Relaxed structures from a DFT study of interstitial Cu at the I3 (T2) stacking fault on (0001) in Si (P63/mmc)

They can include metastable forms, forms that only their symmetry keeps from distorting, and reference structures, such as a clean host or a free molecule. Many lattices were held, and may come from another functional. Learned potentials proposed many of the starting structures, and made any amorphous part.

A periodic cell with the fault and a point defect at one site (1 Cu and 240 Si atoms, charge +1), relaxed in r2SCAN:
241
Lattice="11.487 -6.632 0 0 13.264 0 0 0 31.6319" pbc="T T T"
Si 9.571 -3.317 0.026
Si 3.828 -0.002 0.026
Si 7.658 -0.002 0.026
Si 1.914 3.314 0.026
Si 5.743 3.314 0.026
Si 9.572 3.315 0.026
Si -0.001 6.631 0.026
Si 3.828 6.631 0.026
Si 7.658 6.631 0.026
Si 11.486 6.63 0.026
Si 1.914 9.946 0.026
Si 5.743 9.946 0.026
Si 9.572 -3.318 2.394
Si 3.829 -0.002 2.394
Si 7.657 -0.002 2.394
Si 1.914 3.314 2.394
Si 5.743 3.314 2.394
Si 9.572 3.314 2.394
Si -0.001 6.63 2.394
Si 3.828 6.63 2.394
Si 7.658 6.63 2.394
Si 1.914 9.946 2.394
Si 5.743 9.946 2.394
Si 0 13.262 2.394
Si 5.743 -1.107 3.191
Si 9.572 -1.107 3.191
Si 0 2.209 3.191
Si 3.829 2.209 3.191
Si 7.658 2.209 3.191
Si 1.914 5.525 3.191
Si 5.743 5.525 3.191
Si 9.572 5.525 3.191
Si 0 8.841 3.191
Si 3.829 8.841 3.191
Si 7.658 8.841 3.191
Si 1.914 12.157 3.191
Si 7.658 -4.423 5.56
Si 1.915 -1.107 5.559
Si 5.743 -1.107 5.559
Si 9.572 -1.106 5.559
Si 0 2.21 5.559
Si 3.829 2.209 5.559
Si 7.658 2.21 5.559
Si 1.914 5.525 5.559
Si 5.743 5.525 5.559
Si 9.573 5.525 5.559
Si 0 8.841 5.56
Si 3.829 8.841 5.559
Si 9.572 -3.317 6.356
Si 3.829 -0.001 6.356
Si 7.658 -0.001 6.356
Si 1.914 3.315 6.356
Si 5.743 3.315 6.356
Si 9.572 3.315 6.356
Si 0 6.63 6.356
Si 3.829 6.63 6.356
Si 7.658 6.63 6.356
Si 1.915 9.947 6.356
Si 5.743 9.947 6.356
Si 0 13.263 6.356
Si 5.743 -3.317 8.724
Si 9.572 -3.316 8.724
Si 0 0 8.724
Si 3.829 0 8.725
Si 7.658 0 8.724
Si 1.914 3.316 8.725
Si 5.743 3.316 8.725
Si 9.572 3.316 8.724
Si 0 6.631 8.724
Si 3.829 6.631 8.724
Si 7.658 6.631 8.724
Si 1.915 9.947 8.724
Si 7.658 -4.421 9.519
Si 1.915 -1.106 9.521
Si 5.744 -1.106 9.521
Si 9.572 -1.105 9.521
Si 0 2.21 9.521
Si 3.829 2.21 9.522
Si 7.658 2.21 9.521
Si 1.915 5.526 9.521
Si 5.744 5.527 9.521
Si 9.573 5.527 9.521
Si 0 8.842 9.519
Si 3.829 8.842 9.521
Si 7.658 -4.42 11.888
Si 1.914 -1.105 11.891
Si 5.744 -1.105 11.89
Si 9.571 -1.104 11.892
Si -0.001 2.211 11.891
Si 3.829 2.212 11.892
Si 7.659 2.211 11.89
Si 1.914 5.528 11.891
Si 5.744 5.529 11.891
Si 9.574 5.528 11.892
Si 0 8.843 11.888
Si 3.829 8.842 11.892
Si 5.744 -3.316 12.682
Si 9.572 -3.315 12.682
Si 0.002 0.001 12.686
Si 3.829 -0.001 12.681
Si 7.657 0.001 12.686
Si 1.914 3.317 12.681
Si 5.745 3.318 12.681
Si 9.574 3.317 12.682
Si 0 6.634 12.682
Si 3.829 6.631 12.686
Si 7.659 6.634 12.682
Si 1.914 9.947 12.682
Si 5.747 -3.318 15.032
Si 9.569 -3.316 15.032
Si 0 0.001 15.038
Si 3.829 0 15.032
Si 7.659 0.001 15.038
Si 1.913 3.318 15.032
Si 5.746 3.319 15.032
Si 9.578 3.316 15.031
Si -0.001 6.638 15.032
Si 3.829 6.634 15.038
Si 7.66 6.639 15.031
Si 1.912 9.947 15.032
Si 9.574 -5.524 15.83
Si 7.657 -2.209 15.83
Si 11.483 -2.206 15.815
Si 1.919 1.109 15.821
Si 5.74 1.109 15.821
Si 9.572 1.108 15.83
Si 3.83 4.417 15.821
Si 7.664 4.426 15.814
Si 1.914 7.738 15.83
Si 5.745 7.738 15.83
Si 0.002 11.055 15.83
Si 3.83 11.05 15.816
Si 9.577 -5.52 18.201
Si 7.654 -2.207 18.201
Si 11.439 -2.178 18.183
Si 1.902 1.101 18.195
Si 5.759 1.102 18.194
Si 9.57 1.111 18.201
Si 3.831 4.439 18.194
Si 7.712 4.455 18.181
Si 1.915 7.736 18.201
Si 5.745 7.736 18.201
Si 3.83 11.003 18.184
Si 0.006 11.057 18.201
Si 5.753 -3.322 19.009
Si 9.562 -3.316 19.009
Si 3.83 -0.056 18.982
Si 7.666 -0.002 19.012
Si 11.484 0.016 19.009
Si 9.588 3.316 19.009
Si 1.858 3.351 18.979
Si 5.807 3.354 18.977
Si 3.83 6.643 19.012
Si 7.663 6.649 19.009
Si 11.48 6.63 19.012
Si 1.908 9.942 19.009
Cu 3.841 2.235 19.802
Si 5.743 -3.316 21.358
Si 9.572 -3.314 21.358
Si 3.829 -0.012 21.368
Si 7.665 -0.004 21.358
Si 1.901 3.325 21.367
Si 5.758 3.325 21.366
Si 9.573 3.318 21.358
Si -0.001 6.633 21.358
Si 3.829 6.641 21.358
Si 7.659 6.634 21.358
Si 11.48 6.629 21.358
Si 1.915 9.948 21.358
Si 7.658 -4.42 22.157
Si 11.48 -4.43 22.156
Si 5.755 -1.106 22.156
Si 9.577 -1.107 22.159
Si 3.829 2.212 22.224
Si 7.666 2.202 22.155
Si 1.919 5.539 22.156
Si 5.739 5.539 22.156
Si 9.568 5.526 22.159
Si 0 8.844 22.157
Si 3.829 8.848 22.159
Si 1.903 12.158 22.156
Si 7.658 -4.421 24.526
Si 11.484 -4.424 24.526
Si 5.747 -1.106 24.526
Si 9.574 -1.106 24.528
Si 7.661 2.208 24.526
Si 1.915 5.531 24.526
Si 5.743 5.531 24.526
Si 9.571 5.527 24.528
Si 0 8.843 24.526
Si 3.829 8.844 24.528
Si 1.911 12.158 24.526
Si 3.83 2.212 24.59
Si 5.743 -3.317 25.325
Si 9.571 -3.316 25.325
Si 3.829 -0.014 25.332
Si 7.659 -0.001 25.327
Si 1.901 3.324 25.332
Si 5.757 3.324 25.332
Si 9.573 3.316 25.325
Si -0.001 6.633 25.325
Si 3.829 6.634 25.327
Si 7.658 6.634 25.325
Si 11.485 6.631 25.327
Si 1.913 9.947 25.325
Si 5.743 -3.317 27.694
Si 9.572 -3.317 27.694
Si 3.828 -0.003 27.7
Si 7.658 -0.001 27.695
Si 1.912 3.317 27.701
Si 5.745 3.317 27.701
Si 9.572 3.315 27.694
Si 0 6.632 27.694
Si 3.829 6.632 27.695
Si 7.657 6.632 27.694
Si 1.914 9.947 27.694
Si -0.001 13.263 27.695
Si 7.658 -4.422 28.491
Si 11.484 -4.423 28.494
Si 5.745 -1.107 28.494
Si 9.573 -1.106 28.491
Si 3.829 2.21 28.492
Si 7.66 2.209 28.494
Si 1.914 5.528 28.494
Si 5.743 5.528 28.494
Si 9.571 5.526 28.491
Si -0.001 8.842 28.491
Si 3.828 8.843 28.491
Si 1.912 12.157 28.494
Si 5.744 -1.107 30.862
Si 9.572 -1.107 30.86
Si -0.001 2.209 30.862
Si 3.829 2.209 30.861
Si 7.658 2.209 30.862
Si 1.914 5.526 30.862
Si 5.743 5.526 30.862
Si 9.572 5.525 30.86
Si 0 8.841 30.86
Si 3.829 8.841 30.86
Si 7.658 8.841 30.86
Si 1.914 12.157 30.862

A periodic cell with the fault and a point defect at one site (1 Cu and 240 Si atoms, charge +1), relaxed in r2SCAN:
241
Lattice="11.487 -6.632 0 0 13.264 0 0 0 31.6319" pbc="T T T"
Si 5.744 -3.316 0.027
Si 9.573 -3.316 0.027
Si 0.001 0 0.027
Si 3.83 0 0.027
Si 7.659 0 0.027
Si 1.915 3.316 0.027
Si 5.744 3.316 0.027
Si 9.573 3.316 0.027
Si 0.001 6.632 0.027
Si 3.83 6.632 0.027
Si 7.659 6.632 0.027
Si 1.915 9.948 0.027
Si 5.744 -3.317 2.395
Si 9.573 -3.317 2.395
Si 0 -0.001 2.395
Si 3.829 -0.001 2.395
Si 7.658 -0.001 2.395
Si 1.915 3.315 2.395
Si 5.743 3.315 2.395
Si 9.573 3.315 2.395
Si 0 6.631 2.395
Si 3.829 6.631 2.395
Si 7.658 6.631 2.395
Si 1.915 9.948 2.395
Si 7.658 -4.422 3.192
Si 1.915 -1.106 3.192
Si 5.744 -1.106 3.192
Si 9.573 -1.106 3.191
Si 0 2.21 3.192
Si 3.829 2.21 3.192
Si 7.658 2.21 3.192
Si 1.915 5.526 3.191
Si 5.744 5.526 3.192
Si 9.573 5.526 3.192
Si 0 8.842 3.192
Si 3.829 8.842 3.191
Si 7.658 -4.422 5.56
Si 1.914 -1.106 5.56
Si 5.743 -1.106 5.56
Si 9.572 -1.106 5.56
Si -0.001 2.21 5.56
Si 3.829 2.21 5.56
Si 7.657 2.21 5.56
Si 1.914 5.526 5.56
Si 5.743 5.526 5.56
Si 9.572 5.526 5.56
Si 0 8.842 5.56
Si 3.829 8.842 5.56
Si 9.572 -3.317 6.357
Si 3.828 -0.001 6.356
Si 7.658 -0.001 6.357
Si 1.914 3.315 6.356
Si 5.743 3.315 6.357
Si 9.572 3.315 6.357
Si -0.001 6.631 6.356
Si 3.828 6.631 6.356
Si 7.657 6.631 6.357
Si 1.914 9.947 6.357
Si 5.743 9.947 6.356
Si -0.001 13.263 6.356
Si 9.571 -3.317 8.725
Si 3.828 -0.001 8.724
Si 7.657 -0.001 8.724
Si 11.485 -0.001 8.724
Si 1.913 3.315 8.724
Si 5.743 3.315 8.725
Si 9.571 3.314 8.724
Si 3.828 6.631 8.724
Si 7.656 6.631 8.724
Si 11.486 6.631 8.724
Si 1.913 9.946 8.725
Si 5.742 9.946 8.724
Si 5.743 -1.107 9.52
Si 9.572 -1.106 9.522
Si -0.001 2.21 9.521
Si 3.828 2.21 9.521
Si 7.657 2.21 9.522
Si 1.914 5.526 9.52
Si 5.743 5.526 9.522
Si 9.571 5.525 9.52
Si -0.001 8.842 9.522
Si 3.828 8.842 9.522
Si 7.657 8.842 9.522
Si 1.914 12.157 9.521
Si 11.485 -4.421 11.89
Si 5.745 -1.108 11.889
Si 9.571 -1.106 11.892
Si 3.829 2.211 11.89
Si 7.657 2.21 11.892
Si 11.485 2.21 11.892
Si 1.913 5.529 11.889
Si 5.742 5.527 11.892
Si 9.569 5.524 11.889
Si 3.828 8.842 11.892
Si 7.656 8.842 11.892
Si 1.913 12.157 11.89
Si 9.571 -3.316 12.684
Si 3.83 -0.002 12.677
Si 7.657 0 12.685
Si 11.485 -0.001 12.685
Si 1.913 3.318 12.677
Si 5.743 3.316 12.684
Si 9.572 3.315 12.685
Si 3.828 6.631 12.685
Si 7.657 6.632 12.685
Si 11.484 6.63 12.678
Si 1.913 9.946 12.684
Si 5.742 9.947 12.685
Si 5.744 -3.317 15.035
Si 9.571 -3.315 15.034
Si 3.842 -0.008 15.028
Si 7.659 0 15.035
Si 1.914 3.332 15.028
Si 5.745 3.317 15.034
Si 9.571 3.315 15.036
Si -0.001 6.634 15.035
Si 3.829 6.634 15.036
Si 7.657 6.632 15.036
Si 11.473 6.624 15.028
Si 1.914 9.947 15.034
Si 9.569 -5.524 15.83
Si 7.657 -2.21 15.829
Si 11.483 -2.209 15.83
Si 1.914 1.106 15.762
Si 5.746 1.108 15.829
Si 9.572 1.105 15.83
Si 3.832 4.423 15.83
Si 7.658 4.422 15.829
Si 1.914 7.737 15.829
Si 5.743 7.738 15.83
Si 0 11.05 15.83
Si 3.828 11.049 15.83
Si 1.915 1.107 18.13
Si 9.565 -5.516 18.203
Si 7.654 -2.207 18.199
Si 11.475 -2.208 18.202
Si 5.752 1.116 18.202
Si 9.573 1.106 18.201
Si 3.842 4.425 18.202
Si 7.662 4.425 18.199
Si 1.914 7.733 18.199
Si 5.744 7.739 18.201
Si 0.005 11.044 18.202
Si 3.824 11.043 18.202
Si 5.745 -3.315 19
Si 9.566 -3.311 19
Si 3.843 -0.006 18.989
Si 7.66 0 19
Si 1.915 3.333 18.989
Si 5.751 3.321 19
Si 9.572 3.317 19
Si 0.001 6.634 19
Si 3.829 6.635 19
Si 7.657 6.632 19
Si 11.475 6.626 18.99
Si 1.915 9.941 19
Cu 1.919 1.104 20.548
Si 9.566 -3.311 21.346
Si 7.672 0.004 21.35
Si 11.479 0.01 21.35
Si 5.751 3.322 21.346
Si 9.569 3.304 21.35
Si 3.839 6.643 21.349
Si 7.646 6.636 21.35
Si 1.915 9.941 21.346
Si 5.748 9.937 21.35
Si 3.887 -0.031 21.378
Si 1.915 3.381 21.377
Si 11.432 6.601 21.378
Si 7.662 -4.424 22.158
Si 11.474 -4.412 22.164
Si 5.794 -1.133 22.176
Si 9.578 -1.105 22.158
Si 3.843 2.219 22.164
Si 7.655 2.209 22.158
Si 5.74 5.527 22.158
Si 9.525 5.499 22.175
Si 1.916 5.584 22.175
Si -0.001 8.848 22.158
Si 3.831 8.849 22.158
Si 1.916 12.145 22.164
Si 7.66 -4.421 24.527
Si 1.915 -1.098 24.535
Si 5.749 -1.107 24.541
Si 9.575 -1.104 24.527
Si 0.006 2.209 24.536
Si 3.825 2.209 24.535
Si 7.658 2.211 24.527
Si 1.915 5.533 24.541
Si 5.743 5.528 24.527
Si 9.569 5.525 24.541
Si 0 8.845 24.527
Si 3.831 8.845 24.527
Si 11.486 -6.632 25.33
Si 9.573 -3.315 25.324
Si 3.832 0 25.33
Si 7.663 0.002 25.33
Si 11.485 0.004 25.33
Si 1.915 3.319 25.33
Si 5.744 3.317 25.324
Si 9.572 3.313 25.33
Si 3.833 6.636 25.33
Si 7.654 6.634 25.33
Si 1.915 9.949 25.324
Si 5.745 9.945 25.33
Si 5.745 -3.316 27.698
Si 9.574 -3.316 27.694
Si 0 0 27.698
Si 3.831 0 27.698
Si 7.66 0.001 27.698
Si 1.915 3.318 27.698
Si 5.743 3.316 27.694
Si 9.573 3.316 27.698
Si 0.001 6.634 27.698
Si 3.83 6.634 27.697
Si 7.658 6.633 27.698
Si 1.916 9.95 27.694
Si 7.66 -4.42 28.494
Si 1.916 -1.105 28.493
Si 5.746 -1.105 28.494
Si 9.574 -1.105 28.494
Si 0.001 2.212 28.493
Si 3.83 2.212 28.493
Si 7.658 2.212 28.493
Si 1.916 5.529 28.494
Si 5.744 5.527 28.493
Si 9.572 5.527 28.494
Si 0.002 8.844 28.493
Si 3.83 8.844 28.493
Si 7.659 -4.421 30.862
Si 1.915 -1.105 30.862
Si 5.745 -1.105 30.862
Si 9.573 -1.105 30.862
Si 0.001 2.211 30.862
Si 3.83 2.211 30.862
Si 7.659 2.211 30.862
Si 1.915 5.527 30.862
Si 5.744 5.527 30.862
Si 9.573 5.527 30.862
Si 0.001 8.843 30.862
Si 3.83 8.843 30.862

A periodic cell with the fault and a point defect at one site (1 Cu and 240 Si atoms, charge +1), relaxed in r2SCAN:
241
Lattice="11.487 -6.632 0 0 13.264 0 0 0 31.6319" pbc="T T T"
Si 5.744 -3.317 0.028
Si 9.573 -3.316 0.028
Si 0 0 0.028
Si 3.829 -0.001 0.027
Si 7.659 -0.001 0.028
Si 1.915 3.315 0.027
Si 5.744 3.316 0.027
Si 9.574 3.315 0.028
Si 0 6.631 0.028
Si 3.829 6.632 0.028
Si 7.659 6.632 0.028
Si 1.915 9.947 0.028
Si 5.744 -3.317 2.396
Si 9.572 -3.316 2.395
Si 0 0 2.395
Si 3.829 0 2.395
Si 7.658 0 2.396
Si 1.915 3.315 2.395
Si 5.743 3.316 2.395
Si 9.573 3.315 2.396
Si 0 6.631 2.395
Si 3.829 6.632 2.395
Si 7.658 6.632 2.396
Si 1.914 9.948 2.396
Si 7.658 -4.421 3.192
Si 1.915 -1.105 3.191
Si 5.743 -1.106 3.192
Si 9.573 -1.106 3.192
Si 0 2.211 3.191
Si 3.829 2.21 3.191
Si 7.658 2.211 3.192
Si 1.914 5.526 3.191
Si 5.743 5.526 3.191
Si 9.573 5.526 3.192
Si 0 8.842 3.192
Si 3.829 8.843 3.192
Si 7.658 -4.421 5.56
Si 1.914 -1.105 5.559
Si 5.743 -1.105 5.56
Si 9.572 -1.105 5.56
Si 0 2.211 5.559
Si 3.829 2.211 5.559
Si 7.657 2.211 5.56
Si 1.914 5.526 5.559
Si 5.743 5.527 5.559
Si 9.572 5.526 5.559
Si 0 8.842 5.56
Si 3.829 8.843 5.559
Si 5.743 -3.316 6.356
Si 9.572 -3.316 6.356
Si -0.001 0 6.355
Si 3.828 0 6.356
Si 7.657 0 6.356
Si 1.914 3.316 6.356
Si 5.743 3.316 6.356
Si 9.572 3.316 6.356
Si -0.001 6.632 6.356
Si 3.828 6.632 6.355
Si 7.657 6.632 6.355
Si 1.914 9.948 6.355
Si 11.485 -6.631 8.722
Si 5.743 -3.316 8.724
Si 9.572 -3.315 8.723
Si 3.828 0 8.724
Si 7.657 0 8.724
Si 11.486 0 8.723
Si 1.914 3.316 8.724
Si 5.743 3.317 8.724
Si 9.572 3.316 8.724
Si 3.827 6.633 8.722
Si 7.657 6.633 8.722
Si 1.913 9.948 8.722
Si 7.658 -4.421 9.52
Si 5.743 -1.105 9.52
Si 9.571 -1.105 9.52
Si -0.001 2.211 9.52
Si 3.828 2.211 9.52
Si 7.657 2.211 9.52
Si 1.913 5.527 9.52
Si 5.742 5.529 9.517
Si 9.571 5.527 9.519
Si 0 8.842 9.519
Si 3.828 8.844 9.519
Si 1.912 12.159 9.517
Si 7.66 -4.421 11.889
Si 11.485 -4.42 11.889
Si 5.742 -1.106 11.89
Si 9.571 -1.104 11.89
Si 3.828 2.212 11.89
Si 7.658 2.212 11.89
Si 1.913 5.528 11.889
Si 5.741 5.533 11.885
Si 9.57 5.527 11.888
Si 0.001 8.841 11.889
Si 3.828 8.845 11.888
Si 1.908 12.158 11.885
Si 5.745 -3.317 12.68
Si 9.572 -3.314 12.684
Si 3.823 -0.003 12.674
Si 7.656 0.001 12.681
Si 11.485 -0.001 12.684
Si 1.913 3.317 12.68
Si 5.743 3.323 12.674
Si 9.574 3.316 12.68
Si 3.826 6.635 12.68
Si 7.657 6.633 12.681
Si 11.483 6.633 12.68
Si 1.913 9.949 12.681
Si 5.749 -3.318 15.029
Si 9.573 -3.312 15.034
Si 3.809 -0.007 15.024
Si 7.66 0 15.033
Si 11.485 -0.001 15.034
Si 1.911 3.32 15.029
Si 5.741 3.339 15.024
Si 9.578 3.315 15.029
Si 3.825 6.641 15.03
Si 7.657 6.636 15.031
Si 11.478 6.633 15.03
Si 1.912 9.948 15.031
Si 9.568 -5.522 15.827
Si 7.657 -2.21 15.829
Si 1.903 1.109 15.819
Si 5.724 1.118 15.767
Si 9.573 1.107 15.828
Si 0.001 4.422 15.832
Si 3.821 4.431 15.819
Si 7.668 4.424 15.819
Si 1.909 7.74 15.828
Si 5.742 7.737 15.828
Si 3.832 11.045 15.819
Si 0.001 11.056 15.827
Si 5.788 1.081 18.122
Si 9.572 -5.522 18.198
Si 7.675 -2.219 18.199
Si 1.898 1.099 18.189
Si 9.59 1.097 18.199
Si 0.015 4.414 18.205
Si 3.828 4.44 18.19
Si 7.729 4.434 18.19
Si 1.911 7.737 18.199
Si 5.751 7.727 18.199
Si 3.855 10.987 18.19
Si 0.014 11.054 18.199
Si 5.775 -3.335 19.011
Si 9.587 -3.318 19.004
Si 3.788 -0.075 18.951
Si 7.679 -0.01 18.994
Si 1.934 3.307 19.007
Si 9.606 3.3 19.01
Si 5.789 3.391 18.951
Si 0.01 6.622 19.004
Si 3.827 6.645 18.999
Si 7.666 6.636 19.004
Si 11.477 6.63 18.998
Si 1.917 9.941 19.004
Cu 4.788 1.656 20.177
Si 11.455 -6.614 21.347
Si 3.798 6.653 21.348
Si 9.564 -3.305 21.354
Si 3.785 -0.074 21.405
Si 7.64 0.012 21.351
Si 11.473 0.003 21.354
Si 1.895 3.328 21.363
Si 9.584 3.32 21.36
Si 5.786 3.392 21.405
Si 7.657 6.64 21.354
Si 1.908 9.946 21.354
Si 5.746 9.938 21.36
Si 7.662 -4.419 22.16
Si 11.472 -4.411 22.159
Si 5.746 -1.122 22.169
Si 9.558 -1.096 22.153
Si 3.787 2.237 22.233
Si 7.675 2.22 22.169
Si 1.899 5.537 22.159
Si 9.56 5.528 22.16
Si 5.719 5.595 22.168
Si 0.001 8.84 22.16
Si 3.823 8.855 22.16
Si 1.845 12.147 22.169
Si 7.664 -4.423 24.529
Si 5.752 -1.113 24.538
Si 9.572 -1.104 24.525
Si 0.001 2.21 24.528
Si 7.67 2.209 24.538
Si 1.916 5.528 24.528
Si 5.741 5.536 24.537
Si 9.572 5.525 24.529
Si 0.005 8.839 24.529
Si 3.831 8.845 24.53
Si 1.906 12.158 24.537
Si 3.85 2.2 24.587
Si 11.482 -6.629 25.332
Si 9.576 -3.313 25.328
Si 3.832 -0.021 25.337
Si 7.662 -0.001 25.333
Si 1.915 3.317 25.327
Si 5.764 3.325 25.337
Si 9.582 3.316 25.331
Si 0 6.629 25.327
Si 3.825 6.636 25.332
Si 7.662 6.633 25.33
Si 1.916 9.946 25.33
Si 5.749 9.941 25.331
Si 11.486 -6.631 27.699
Si 9.573 -3.315 27.696
Si 3.829 -0.006 27.704
Si 7.659 0 27.7
Si 1.916 3.315 27.697
Si 5.749 3.319 27.704
Si 9.576 3.316 27.699
Si -0.001 6.631 27.696
Si 3.828 6.633 27.699
Si 7.659 6.632 27.698
Si 1.915 9.947 27.698
Si 5.746 9.945 27.699
Si 7.661 -4.422 28.495
Si 5.746 -1.108 28.497
Si 9.573 -1.105 28.495
Si 0 2.212 28.494
Si 3.832 2.21 28.492
Si 7.663 2.211 28.497
Si 1.914 5.527 28.494
Si 5.744 5.53 28.497
Si 9.573 5.526 28.496
Si 0.002 8.841 28.495
Si 3.83 8.843 28.496
Si 1.912 12.157 28.497
Si 7.659 -4.422 30.863
Si 1.914 -1.106 30.864
Si 5.745 -1.107 30.864
Si 9.573 -1.106 30.863
Si 0.001 2.211 30.862
Si 3.83 2.21 30.861
Si 7.66 2.21 30.864
Si 1.915 5.526 30.862
Si 5.744 5.527 30.864
Si 9.573 5.526 30.864
Si 0.001 8.842 30.863
Si 3.83 8.843 30.864
